Relaxed structures: amorphous SiO2/HfO2 with an oxide layer of 75% Lu and 25% Ta

Each slab has the added oxide between SiO2 below and HfO2 above. Learned potentials melted, quenched and relaxed it. DFT then relaxed only its middle, for up to 12 steps.

A slab (Hf24Lu6O110Si24Ta2), relaxed in r2SCAN:
166
Lattice="10.5 0 0 0 10.5 0 0 0 29" pbc="T T F"
O 0.84 8.941 5.125
O 9.098 7.178 5.367
O 5.346 7.885 5.444
O 3.725 9.862 5.388
O 8.989 4.465 5.629
O 6.382 10.398 5.578
O 1.665 0.791 5.691
O 8.192 1.866 5.784
O 4.191 5.452 5.82
O 6.791 5.821 5.844
Si 2.143 9.735 5.829
O 2.261 3.598 5.856
Si 9.937 8.491 5.904
Si 5.168 9.394 6.011
O 8.937 9.77 5.993
Si 8.383 5.905 6.114
Si 5.375 6.476 6.242
Si 7.77 0.373 6.292
Si 1.586 2.216 6.454
Si 9.028 3.075 6.481
Si 2.922 4.879 6.648
O 0.037 2.566 6.66
O 1.899 6.135 6.887
O 2.336 8.826 7.19
O 10.449 7.977 7.358
O 5.347 9.317 7.64
O 8.534 5.994 7.739
Si 1.474 7.513 7.666
O 2.355 1.893 7.84
O 5.153 6.781 7.839
O 7.542 0.557 7.888
O 8.458 3.424 7.979
O 3.437 4.273 8.078
Si 8.52 4.809 8.849
Si 5.214 8.133 8.755
Si 2.932 2.97 8.893
O 1.783 7.291 9.238
Si 7.501 10.04 9.226
O 8.931 9.231 9.429
O 6.547 8.709 9.484
O 9.94 5.068 9.628
O 4.008 8.347 9.779
O 4.064 2.34 9.89
O 1.678 3.364 9.864
O 7.335 4.738 9.918
Si 2.452 8.377 10.286
O 1.611 9.72 10.343
O 7.274 0.435 10.567
Si 8.929 8.237 10.737
O 7.896 7.008 10.785
O 10.346 7.463 10.949
Si 10.285 5.86 11
Si 1.702 3.838 11.418
Si 7.484 5.487 11.367
Si 3.849 2.238 11.522
O 1.191 5.356 11.611
Lu 0.823 0.588 11.717
O 2.639 7.842 11.849
O 3.222 3.718 11.935
O 5.99 5.936 11.921
O 2.843 1.109 11.982
O 9.105 5.304 12.029
O 8.773 9.245 11.986
Si 7.894 0.13 12.074
O 0.684 2.865 12.205
O 9.032 1.275 12.305
O 7.316 3.837 12.277
O 5.229 2.158 12.386
Lu 9.306 3.242 13.096
Si 6.182 3.171 13.175
O 6.796 10.422 13.216
Si 3.004 7.831 13.386
Si 5.548 5.987 13.459
O 0.634 9.926 13.482
O 4.059 6.622 13.723
O 5.299 4.392 13.881
O 3.389 9.279 14.092
O 6.66 6.674 14.335
O 6.769 2.464 14.53
O 1.823 7.473 14.477
Lu 5.353 10.157 14.677
O 8.655 4.535 14.86
O 9.882 2.257 15.03
Ta 1.423 9.558 15.023
O 2.804 3.516 15.1
O 1.832 0.786 15.578
Lu 2.48 5.665 15.58
Lu 4.823 3.249 15.798
Lu 7.945 6.188 15.839
Hf 1.195 2.681 15.908
Hf 8.235 2.973 16.017
O 5.747 8.633 16.001
O 0.685 4.72 16.052
O 0.038 8.739 16.065
O 5.021 1.126 16.221
O 6.737 4.466 16.65
O 4.268 5.295 16.666
O 9.58 3.259 17.573
O 7.322 2.217 17.693
O 9.596 6.437 17.68
O 1.778 6.512 17.727
O 1.768 9.697 17.742
O 1.812 3.139 17.808
O 6.972 6.629 17.799
Hf 0.515 8.168 17.923
Hf 5.876 8.447 17.9
O 7.127 10.078 17.916
O 4.838 3.15 18.014
Hf 0.316 4.773 18.107
Hf 5.621 1.124 18.18
Ta 5.484 5.117 18.175
O 4.504 9.736 18.492
O 4.625 6.938 18.645
O 9.512 8.453 19.244
Hf 8.397 2.817 19.34
Hf 3.022 2.988 19.412
Hf 8.29 6.52 19.386
Hf 2.739 10.218 19.399
O 9.444 1.183 19.455
O 4.103 1.334 19.545
Hf 2.888 6.435 19.483
Hf 8.308 10.09 19.517
O 9.36 4.747 19.61
O 4.096 4.774 19.62
O 6.805 4.875 19.706
O 1.574 4.832 19.837
O 1.677 1.344 19.933
O 6.874 1.278 19.946
O 1.836 8.231 19.854
O 6.98 8.246 19.881
O 2.799 3.031 21.542
O 8.048 3.042 21.534
O 2.801 6.537 21.541
O 8.051 6.528 21.534
O 2.797 10.033 21.542
O 8.045 10.03 21.533
O 0.274 3.036 21.728
O 5.521 3.035 21.729
O 0.276 6.536 21.733
O 5.524 6.534 21.727
O 0.271 10.035 21.728
O 5.52 10.036 21.73
Hf 1.391 1.285 22.024
Hf 6.637 1.285 22.017
Hf 1.393 4.785 22.025
Hf 6.644 4.785 22.02
Hf 1.392 8.286 22.026
Hf 6.64 8.285 22.016
Hf 4.059 3.033 23.124
Hf 9.306 3.034 23.118
Hf 4.061 6.533 23.122
Hf 9.306 6.532 23.12
Hf 4.056 10.033 23.125
Hf 9.304 10.033 23.117
O 2.764 1.283 23.496
O 5.207 1.285 23.549
O 8.014 1.286 23.482
O 10.454 1.284 23.546
O 2.77 4.786 23.494
O 5.211 4.784 23.547
O 8.017 4.787 23.495
O 10.458 4.783 23.548
O 2.767 8.286 23.498
O 5.21 8.283 23.546
O 8.015 8.282 23.486
O 10.456 8.286 23.55

A slab (Hf24Lu6O110Si24Ta2), relaxed in r2SCAN:
166
Lattice="10.5 0 0 0 10.5 0 0 0 29" pbc="T T F"
O 9.739 0.756 5.104
O 1.187 9.284 5.233
O 9.006 8.667 5.431
O 8.738 3.546 5.53
O 8.251 6.157 5.515
Si 10.173 9.781 5.69
O 3.973 8.956 5.833
O 6.047 0.08 5.949
O 2.245 6.961 5.89
Si 9.345 2.083 6.014
O 5.645 2.652 6.04
O 3.972 4.904 6.04
O 6.487 8.022 6.102
Si 2.411 8.58 6.105
Si 8.047 7.609 6.229
Si 8.325 4.835 6.452
Si 5.438 9.182 6.508
O 3.032 2.526 6.558
O 0.265 2.458 6.68
Si 4.377 3.445 6.672
Si 6.451 1.424 6.752
Si 2.793 5.747 6.819
O 8.058 1.578 6.875
Si 1.647 2.975 7.313
O 1.712 4.614 7.291
O 6.914 4.845 7.299
O 10.213 9.863 7.311
O 9.506 5.06 7.565
O 2.159 9.079 7.641
O 8.411 7.379 7.838
O 3.34 6.514 8.131
O 4.755 3.789 8.232
O 0.404 7.352 8.234
O 5.422 9.258 8.151
O 5.941 1.275 8.285
Si 0.667 8.96 8.255
Si 9.608 6.411 8.463
O 1.731 2.239 8.742
Si 6.05 4.673 8.68
Si 5.184 0.1 9.097
O 5.595 6.152 9.274
Si 4.267 7.029 9.301
O 3.657 0.256 9.398
O 0.484 9.52 9.781
O 6.891 4.008 9.867
O 1.746 4.514 9.906
O 9.771 5.826 9.982
Si 1.742 2.751 10.252
O 3.865 8.009 10.419
O 5.831 10.384 10.621
O 3.339 2.819 10.666
Si 0.397 4.863 10.696
O 0.126 3.191 10.896
O 1.544 1.139 10.984
Si 0.526 10.371 11.2
Lu 3.428 10.027 11.314
Si 6.889 3.648 11.463
O 7.152 1.997 11.573
O 9.656 0.24 11.954
Si 6.161 0.775 11.982
O 5.378 3.928 12.034
Si 4.034 3.003 12.077
O 0.787 5.391 12.157
O 1.515 9.461 12.2
O 4.661 1.453 12.348
O 8.141 4.171 12.263
Lu 9.417 2.492 12.657
O 2.877 3.603 13.031
O 6.728 10.35 13.12
Si 1.545 4.568 13.376
O 3.769 9.719 13.635
O 1.393 1.105 13.836
O 0.352 3.605 13.934
Lu 8.631 9.959 13.98
O 2.135 5.758 14.229
Ta 1.749 9.887 14.247
O 0.13 8.967 14.442
O 9.133 1.456 14.505
O 8.099 7.86 14.7
O 5.132 7.589 15.011
Si 4.333 9.009 15.003
Lu 0.401 2.076 15.538
O 2.828 8.568 15.528
Lu 3.17 6.412 15.792
Lu 9.972 7.676 16.017
O 1.526 0.204 16.131
O 2.106 3.26 16.072
O 5.251 9.844 16.062
Hf 6.848 8.073 16.177
O 8.395 9.63 16.348
O 4.469 4.545 16.415
O 1.073 6.333 16.697
Si 3.48 3.304 16.817
O 8.373 6.474 16.914
O 4.022 1.887 17.433
O 5.991 6.886 17.696
O 10.148 1.179 17.857
O 10.434 8.937 17.913
O 6.842 1.266 17.986
O 10.038 3.949 17.965
O 3.282 6.532 18.046
Hf 5.082 0.117 18.11
O 6.682 9.242 18.116
Hf 1.378 10.407 18.075
O 6.818 4.152 18.165
O 3.264 9.569 18.186
Hf 8.44 10.489 18.207
O 3.093 4.018 18.323
Ta 8.487 5.219 18.344
Hf 4.99 5.324 18.425
Hf 1.414 5.436 18.45
O 10.088 6.204 18.95
O 1.667 1.499 19.359
Hf 10.23 2.61 19.526
Hf 6.812 2.595 19.593
Hf 6.548 7.885 19.629
Hf 3.295 7.994 19.592
Hf 3.328 2.569 19.73
O 7.804 6.376 19.677
Hf 10.354 7.989 19.724
O 4.989 1.421 19.775
O 8.532 1.436 19.825
O 1.642 6.841 19.904
O 8.546 9.136 19.93
O 4.896 6.712 19.991
O 1.429 9.329 20.049
O 4.986 9.301 20.042
O 8.541 3.924 20.063
O 1.349 3.966 20.104
O 5.017 3.976 20.06
O 3.231 2.857 21.744
O 6.719 2.855 21.747
O 10.206 2.857 21.741
O 3.241 8.109 21.737
O 6.731 8.106 21.742
O 10.221 8.107 21.739
O 3.226 0.136 21.93
O 6.725 0.136 21.939
O 10.222 0.135 21.932
O 3.229 5.384 21.94
O 6.725 5.385 21.945
O 10.223 5.383 21.939
Hf 1.473 4.276 22.224
Hf 4.976 4.271 22.233
Hf 8.47 4.27 22.23
Hf 1.475 9.526 22.217
Hf 4.977 9.522 22.221
Hf 8.472 9.521 22.223
Hf 3.223 1.607 23.325
Hf 6.721 1.608 23.332
Hf 10.218 1.608 23.324
Hf 3.231 6.862 23.325
Hf 6.729 6.862 23.332
Hf 10.227 6.86 23.325
O 1.472 0.467 23.742
O 4.968 0.461 23.748
O 1.465 2.906 23.691
O 4.97 2.904 23.71
O 8.464 2.905 23.708
O 1.478 5.72 23.748
O 1.482 8.16 23.688
O 4.981 8.158 23.7
O 8.477 8.157 23.702
O 8.473 0.462 23.75
O 4.976 5.716 23.756
O 8.48 5.714 23.754

A slab (Hf24Lu6O110Si24Ta2), relaxed in r2SCAN:
166
Lattice="10.5 0 0 0 10.5 0 0 0 29" pbc="T T F"
O 8.508 2.124 5.222
O 8 7.351 5.232
O 0.157 7.94 5.189
O 2.84 7.321 5.272
O 0.565 1.267 5.376
O 5.411 6.386 5.437
O 2.162 9.77 5.386
O 5.884 2.443 5.461
O 3.276 1.653 5.592
O 7.429 4.682 5.59
O 9.048 9.944 5.587
Si 1.643 8.293 5.769
Si 9.2 8.319 5.838
Si 9.534 1 5.854
Si 7.337 3.072 5.895
Si 6.974 6.236 5.908
Si 1.981 0.748 6.001
Si 3.934 6.487 6.131
Si 4.66 1.943 6.411
O 3.195 5.057 6.356
O 4.979 0.571 7.227
O 9.196 7.953 7.441
O 1.437 8.235 7.366
O 9.583 1.3 7.458
O 7.467 2.858 7.503
O 4.41 3.12 7.5
O 7.012 6.582 7.509
O 1.915 0.639 7.647
Si 3.121 4.091 7.644
O 4.149 7.168 7.573
O 1.792 3.168 7.776
O 7.395 0.229 8.073
Si 8.22 1.629 8.261
Si 5.835 0.018 8.48
Si 8.152 7.243 8.47
Si 1.863 1.843 8.738
O 5.552 8.971 8.723
Si 4.28 8.033 8.925
Si 1.633 8.231 8.945
O 3.266 4.797 9.051
O 3.033 9.036 9.166
O 8.769 6.025 9.355
O 1.907 6.778 9.571
O 7.775 8.359 9.558
O 0.386 8.982 9.672
O 5.542 0.909 9.804
O 3.078 1.623 9.816
O 0.655 1.977 9.824
O 8.424 2.011 9.787
O 4.37 7.032 10.226
Si 3.141 5.791 10.319
Si 4.275 1.128 10.802
Si 8.577 5.672 10.916
O 7.914 4.241 11.128
Si 7.72 8.408 11.153
Si 8.225 2.639 11.253
O 4.23 4.882 11.308
Si 0.168 9.154 11.267
Si 0.56 1.723 11.414
O 4.064 10.153 11.541
O 2.015 5.484 11.601
O 7.489 6.789 11.573
O 0.564 0.14 11.717
O 9.941 5.89 11.691
O 9.127 8.916 11.712
O 6.518 9.276 11.7
O 9.72 2.518 11.948
O 1.067 8.03 11.993
O 7.216 1.87 12.149
O 4.459 2.131 12.052
Si 0.859 6.435 12.243
Lu 5.418 6.112 12.434
O 1.518 2.374 12.551
Si 5.136 9.487 12.55
Lu 3.204 3.734 12.858
O 4.885 8.056 13.265
O 6.158 4.555 13.679
Lu 6.005 1.964 13.78
O 0.889 6.235 13.813
O 5.354 10.364 13.904
O 3.781 5.616 13.996
Hf 0.044 2.622 14.24
O 9.349 1.077 14.337
O 4.401 3.061 14.747
O 1.792 3.828 14.785
O 9.352 4.026 14.765
O 7.481 9.023 15.189
Ta 5.199 4.914 15.344
Hf 2.083 5.856 15.314
Hf 5.59 8.675 15.335
O 0.218 9.473 15.261
O 2.868 7.873 15.422
O 5.917 6.694 15.507
O 6.987 1.315 15.659
O 2.964 0.428 15.806
Hf 8.846 10.319 15.757
Ta 1.935 9.413 15.899
O 0.647 1.839 16.102
Lu 8.704 5.314 16.153
Lu 2.942 2.62 16.261
O 6.74 4.22 16.394
O 3.606 4.968 16.486
O 0.279 6.327 16.455
O 5.189 9.143 17.24
Hf 7.026 2.322 17.254
O 4.948 2.615 17.531
O 9.191 8.966 17.498
O 8.74 1.058 17.556
O 8.856 3.628 17.679
O 1.569 9.022 17.718
Hf 10.468 2.296 17.864
O 1.656 3.436 17.878
Hf 10.455 7.488 18.094
O 8.826 6.229 18.432
O 6.403 0.878 18.931
O 1.421 6.395 18.993
Hf 5.224 9.599 19.149
O 0.435 0.889 19.154
O 3.617 0.722 19.272
Lu 8.691 10.062 19.257
Hf 4.907 2.256 19.421
Hf 1.789 4.607 19.461
Hf 8.562 4.605 19.473
Hf 1.868 10 19.499
O 6.914 3.485 19.763
O 10.397 3.736 19.844
O 0.034 8.787 19.883
O 3.486 8.761 19.917
O 6.933 8.857 19.87
O 3.493 3.601 19.959
O 1.707 4.815 21.565
O 5.204 4.821 21.563
O 8.705 4.815 21.56
O 1.707 10.063 21.564
O 5.205 10.07 21.561
O 8.702 10.066 21.561
O 1.704 2.286 21.757
O 5.204 2.293 21.755
O 8.706 2.289 21.757
O 1.704 7.536 21.758
O 5.205 7.543 21.762
O 8.705 7.538 21.752
Hf 3.454 3.406 22.046
Hf 6.955 3.407 22.044
Hf 10.456 3.403 22.046
Hf 3.453 8.655 22.048
Hf 6.955 8.657 22.044
Hf 10.455 8.652 22.044
Hf 1.704 0.816 23.148
Hf 5.204 0.82 23.145
Hf 8.703 0.817 23.146
Hf 1.704 6.066 23.15
Hf 5.204 6.07 23.149
Hf 8.704 6.069 23.144
O 3.455 4.774 23.521
O 6.955 4.775 23.518
O 10.454 4.773 23.518
O 3.456 10.024 23.521
O 6.955 10.025 23.519
O 10.453 10.022 23.515
O 3.454 1.966 23.572
O 6.953 1.967 23.57
O 10.454 1.964 23.576
O 3.452 7.215 23.576
O 6.957 7.217 23.571
O 10.452 7.215 23.573

A slab (Hf24Lu6O110Si24Ta2), relaxed in r2SCAN:
166
Lattice="10.5 0 0 0 10.5 0 0 0 30" pbc="T T F"
O 2.934 7.616 5.413
O 2.021 5.082 5.566
O 2.283 10.496 5.781
O 10.009 3.853 5.932
O 4.697 5.555 5.971
Si 3.159 6.142 6.097
O 1.854 2.555 6.186
O 7.084 4.106 6.187
Si 2.674 8.983 6.295
Si 1.091 3.98 6.365
O 6.705 0.15 6.545
O 9.384 10.019 6.742
Si 2.622 1.268 6.765
O 4.266 1.364 6.752
Si 8.585 3.684 6.778
Si 6.032 5.204 6.861
O 4.204 9.258 6.872
O 8.49 2.088 7.122
O 6.965 6.523 7.114
O 1.292 8.655 7.126
Si 5.177 0.056 7.152
Si 8.154 0.487 7.273
O 9.471 7.399 7.345
Si 10.236 8.835 7.537
O 2.877 6.383 7.684
O 1.141 4.42 7.931
O 8.774 4.814 7.958
Si 8.352 6.4 7.977
O 2.164 1.002 8.325
O 5.543 4.683 8.335
Si 2.068 5.465 8.747
O 5.476 10.496 8.715
O 8.065 0.122 8.851
O 10.206 9.215 9.118
O 4.7 2.413 9.296
Si 4.676 4.007 9.493
O 3.18 4.568 9.515
O 8.091 6.911 9.512
O 1.258 6.383 9.745
Si 1.803 0.938 9.876
Si 5.312 1.065 9.904
O 0.277 0.995 10.318
Si 7.857 0.239 10.441
O 6.722 1.395 10.524
Lu 0.7 8.151 10.563
O 2.546 2.138 10.665
O 2.276 10.016 10.714
O 7.563 9.205 10.92
O 5.231 4.338 11.003
Si 7.998 7.613 10.991
O 4.631 0.324 11.158
O 8.727 1.022 11.579
O 9.483 7.581 11.711
Si 10.28 1.205 11.878
O 3.782 6.421 11.854
O 7.047 6.752 11.964
Si 3.348 10.377 11.96
Si 4.282 4.894 12.178
O 0.632 2.545 12.3
Si 2.246 2.501 12.252
O 2.953 3.957 12.476
O 1.498 7.584 12.564
Si 3.057 7.479 12.84
O 3.649 9.025 12.826
O 2.84 1.097 12.91
O 0.029 0.013 12.974
O 9.276 4.816 13.551
O 5.01 4.867 13.626
Lu 7.098 5.559 13.61
Lu 10.251 6.982 13.746
O 9.534 2.065 14.141
O 3.355 7.026 14.365
O 7.896 9.481 14.495
Si 9.207 3.583 14.588
Ta 9.51 0.102 14.696
O 2.106 2.987 14.741
O 8.355 6.868 14.83
Lu 3.072 4.837 15.028
O 5.965 7.524 14.981
O 7.625 3.576 15.083
O 1.07 5.97 15.12
O 10.343 8.891 15.133
Si 7.469 8.147 15.324
Hf 4.131 8.518 15.512
O 4.547 10.446 15.462
O 0.547 0.572 16.009
O 10.029 3.796 16.056
O 8.521 0.868 16.184
Hf 1.257 2.44 16.347
O 2.429 8.635 16.67
Si 4.518 0.841 16.794
Hf 7.622 2.47 16.828
O 4.358 4.911 16.76
O 7.454 8.134 16.946
O 5.83 1.749 16.98
O 3.161 1.766 17.022
Hf 0.439 5.709 16.955
O 1.92 4.293 17.096
Hf 0.584 9.301 17.07
Lu 6.016 6.205 17.221
O 4.698 7.878 17.25
O 10.189 7.534 17.354
O 7.157 4.36 17.615
O 4.261 10.421 18.132
O 1.932 6.4 18.444
Hf 3.322 4.627 18.54
O 1.185 2.217 18.588
O 8.805 2.738 18.643
O 9.776 9.876 18.62
O 9.89 5.356 18.733
Hf 3.278 8.184 18.69
Lu 8.524 8.121 18.808
O 4.561 6.133 19.042
O 1.834 9.681 18.984
Hf 2.972 1.156 19.126
O 7.282 6.308 19.143
Ta 8.205 4.44 19.238
O 4.128 2.985 19.474
O 4.768 8.675 19.949
Hf 0.213 2.642 20.324
O 1.869 4.367 20.346
Hf 0.837 6.205 20.272
O 10.178 7.837 20.267
Hf 5.775 6.905 20.478
Hf 0.167 9.84 20.456
O 7.011 3.87 20.639
O 1.583 1.03 20.71
O 2.493 7.464 20.663
O 7.153 8.511 20.684
O 4.142 0.809 20.822
O 9.532 1.026 20.895
O 9.553 4.301 20.874
Hf 5.235 2.934 21.298
Hf 5.479 9.815 21.539
O 4.516 4.914 21.602
O 6.463 1.267 21.716
O 6.989 6.174 21.974
O 4.947 7.661 22.198
O 1.42 9.469 22.196
O 1.055 2.825 22.322
O 1.274 6.085 22.336
O 9.431 9.444 22.32
Hf 2.631 0.833 22.458
Hf 8.237 0.69 22.611
O 3.68 2.651 22.611
Hf 2.574 4.446 22.636
Hf 8.27 4.513 22.576
O 9.317 6.303 22.574
Hf 2.862 7.87 22.645
O 8.926 2.609 22.815
O 3.858 9.793 22.883
Hf 7.933 7.812 22.981
O 6.93 9.606 22.979
O 6.361 4.025 23.356
Hf 5.488 5.889 23.435
O 3.492 6.036 23.696
Hf 0.238 9.543 23.909
Hf 0.062 2.658 24.016
Hf 0.177 6.196 24.035
O 1.45 0.874 24.121
O 9.446 0.692 24.303
O 1.443 4.3 24.344
O 1.531 7.921 24.275
O 9.467 4.483 24.356
O 6.763 7.016 24.386
O 9.504 7.953 24.46

A slab (Hf24Lu6O110Si24Ta2), relaxed in r2SCAN:
166
Lattice="10.5 0 0 0 10.5 0 0 0 29" pbc="T T F"
O 0.076 7.246 5.039
O 2.615 6.814 5.215
O 3.907 4.44 5.62
O 7.717 6.801 5.568
O 5.443 2.107 5.706
O 1.752 9.341 5.681
O 6.523 4.466 5.757
Si 1.427 7.761 5.791
O 3.986 0.092 5.865
O 5.176 6.732 5.857
Si 3.738 6.014 6.048
Si 9.23 7.217 5.968
O 6.92 10.473 6.051
Si 5.208 3.607 6.183
O 9.103 8.836 6.154
Si 6.545 5.991 6.324
Si 5.449 0.635 6.385
Si 2.524 10.424 6.613
O 1.488 1.186 6.838
Si 8.323 10.082 6.822
O 9.348 0.839 7.024
O 9.539 5.99 7.012
O 10.342 3.313 7.053
O 1.266 7.563 7.407
Si 0.108 1.765 7.533
O 3.376 6.123 7.632
O 5.057 3.62 7.799
Si 10.142 4.735 7.833
O 5.37 0.556 8.004
O 6.45 5.825 7.975
O 2.964 9.984 8.131
O 7.96 9.428 8.248
O 1.083 5.178 8.444
Si 2.001 6.512 8.403
Si 5.653 4.68 8.862
Si 4.172 0.146 9.01
O 0.412 1.776 9.097
O 9.158 4.506 9.103
O 4.802 9.242 9.635
O 6.696 3.935 9.832
O 2.135 7.274 9.783
Si 8.397 9.297 9.831
O 4.627 5.438 9.894
O 8.504 2.12 10.041
O 9.615 10.293 10.143
Si 8.244 3.706 10.155
O 3.678 0.975 10.284
Si 9.922 1.368 10.297
O 9.017 7.921 10.519
O 7.134 9.624 10.788
Si 5.641 9.035 10.987
O 5.746 7.445 11.322
Si 2.179 7.746 11.313
Si 4.747 6.151 11.359
O 2.449 9.33 11.474
Si 3.434 0.145 11.718
O 0.068 1.704 11.689
O 8.591 4.135 11.685
O 3.33 6.759 11.938
O 0.726 7.464 11.997
Si 9.625 7.701 12.022
O 4.88 9.933 12.115
O 5.355 5.005 12.315
O 2.858 1.17 12.749
O 8.89 6.475 12.757
O 9.333 8.937 13.142
Lu 10.12 0.976 13.496
Ta 8.749 4.688 13.486
Si 5.372 4.285 13.774
O 5.338 2.669 13.902
O 9.171 2.869 14.039
O 7.967 0.448 14.155
O 7.016 4.551 14.235
O 4.175 4.949 14.593
O 6.188 8.697 14.587
Ta 8.074 9.174 14.641
Lu 3.317 1.78 14.687
O 10.201 5.171 14.734
O 1.064 1.609 14.788
O 3.734 10.241 15
Lu 7.202 2.274 15.294
Si 5.063 9.532 15.498
O 8.444 7.076 15.645
Lu 0.379 3.269 15.843
O 1.911 7.766 15.8
Lu 3.677 6.406 15.964
O 9.075 9.605 16.113
Hf 0.343 6.596 16.167
O 6.047 0.075 16.274
O 1.765 5.207 16.449
O 5.883 6.139 16.418
O 5.804 3.176 16.496
O 2.629 2.761 16.583
O 8.768 3.189 16.665
O 4.546 8.502 16.71
Si 7.303 6.784 16.752
Lu 2.156 9.304 17.411
O 0.198 8.089 17.721
O 7.308 8.115 17.757
Hf 5.741 4.356 17.936
O 0.446 0.196 18.027
O 3.901 5.557 17.99
O 7.659 5.668 17.976
O 10.343 5.689 17.97
O 0.461 3.151 18.083
Hf 2.469 3.908 18.126
O 3.872 0.063 18.179
Hf 9.286 9.527 18.225
Hf 5.718 9.702 18.213
O 7.548 0.191 18.258
Hf 9.105 4.049 18.468
O 4.347 3.129 18.804
O 7.142 3.273 18.952
O 2.359 7.919 19.07
Hf 0.38 6.853 19.512
O 5.497 8.09 19.534
Hf 0.518 1.532 19.596
Hf 3.753 1.393 19.685
Hf 7.611 1.522 19.745
Hf 3.867 6.744 19.666
Hf 7.385 6.905 19.693
O 9.12 8.044 19.707
O 2.163 2.69 19.786
O 9.321 2.659 19.924
O 5.695 0.493 20.037
O 2.092 5.549 20.045
O 5.731 5.566 20.049
O 9.264 0.184 20.095
O 9.097 5.517 20.143
O 2.114 0.227 20.19
O 0.416 1.425 21.775
O 3.907 1.425 21.775
O 7.413 1.42 21.773
O 0.419 6.672 21.756
O 3.902 6.673 21.757
O 7.413 6.667 21.754
O 0.414 4.143 21.968
O 3.914 4.144 21.968
O 7.414 4.138 21.959
O 0.417 9.397 21.958
O 3.913 9.397 21.958
O 7.414 9.393 21.951
Hf 2.164 5.26 22.247
Hf 5.665 5.255 22.242
Hf 9.164 5.254 22.242
Hf 2.164 0.016 22.255
Hf 5.665 0.011 22.25
Hf 9.166 0.01 22.251
Hf 0.416 7.92 23.343
Hf 3.913 7.922 23.343
Hf 7.415 7.919 23.337
Hf 0.414 2.673 23.362
Hf 3.914 2.674 23.361
Hf 7.414 2.671 23.358
O 2.163 1.378 23.738
O 5.664 1.375 23.728
O 9.164 1.373 23.73
O 2.163 6.628 23.721
O 5.662 6.626 23.708
O 9.165 6.623 23.71
O 2.164 3.823 23.781
O 5.667 3.82 23.78
O 9.161 3.818 23.779
O 2.164 9.07 23.774
O 5.666 9.066 23.77
O 9.163 9.063 23.768
